Relaxed structures: Pbca PdS2(001) on Ibam Na3AgO2(001)

2 cells of PdS2(001) on 1 of Na3AgO2(001), with [010] along [100]; the film is strained by −1.7% and −2.9% in the plane and +4.5% along its normal. The learned potential PET-MAD placed the film on the substrate, for up to three pairs of terminations. DFT then relaxed up to 6 Å on each side of the interface, with the rest of the substrate held and the rest of the film rigid, and the same atoms of each slab alone.

The strained slab of Pbca PdS2(001) alone (24 Pd and 48 S atoms), relaxed in r2SCAN+rVV10:
72
Lattice="5.3975 0 0 0 10.7751 0 0 0 34.56" pbc="T T F"
S 0.583 1.309 6.784
S 3.282 5.093 6.783
S 0.584 6.697 6.783
S 3.282 10.481 6.784
Pd 3.866 1.843 7.489
Pd 1.167 4.56 7.489
Pd 3.866 7.23 7.489
Pd 1.167 9.947 7.489
S 1.739 2.4 8.135
S 4.437 4.003 8.136
S 1.739 7.787 8.135
S 4.437 9.39 8.136
S 4.438 1.317 10.694
S 1.739 5.104 10.696
S 4.438 6.704 10.694
S 1.739 10.491 10.696
Pd 1.162 1.865 11.364
Pd 3.862 4.557 11.366
Pd 1.162 7.253 11.365
Pd 3.862 9.944 11.366
S 3.283 2.411 12.036
S 0.587 4.011 12.042
S 3.283 7.799 12.036
S 0.587 9.399 12.042
S 0.585 1.318 14.638
S 3.278 5.107 14.64
S 0.585 6.705 14.638
S 3.278 10.495 14.64
Pd 3.857 1.864 15.309
Pd 1.159 4.557 15.313
Pd 3.857 7.252 15.309
Pd 1.159 9.945 15.313
S 1.733 2.408 15.981
S 4.433 4.011 15.979
S 1.733 7.796 15.981
S 4.433 9.398 15.979
S 4.438 1.314 18.584
S 1.733 5.103 18.582
S 4.438 6.702 18.584
S 1.733 10.49 18.582
Pd 1.161 1.864 19.251
Pd 3.859 4.558 19.256
Pd 1.161 7.252 19.251
Pd 3.859 9.945 19.256
S 3.283 2.411 19.919
S 0.587 4.011 19.925
S 3.283 7.799 19.919
S 0.587 9.399 19.925
S 0.585 1.318 22.521
S 3.278 5.107 22.523
S 0.585 6.705 22.521
S 3.278 10.495 22.523
Pd 3.857 1.864 23.192
Pd 1.159 4.557 23.196
Pd 3.857 7.252 23.192
Pd 1.159 9.945 23.196
S 1.735 2.411 23.856
S 4.431 4.011 23.856
S 1.735 7.799 23.856
S 4.431 9.399 23.856
S 4.434 1.306 26.437
S 1.732 5.096 26.436
S 4.434 6.693 26.437
S 1.732 10.484 26.436
Pd 1.158 1.861 27.082
Pd 3.855 4.541 27.086
Pd 1.158 7.248 27.082
Pd 3.855 9.928 27.086
S 3.279 2.393 27.775
S 0.579 4.008 27.775
S 3.279 7.781 27.775
S 0.579 9.395 27.775
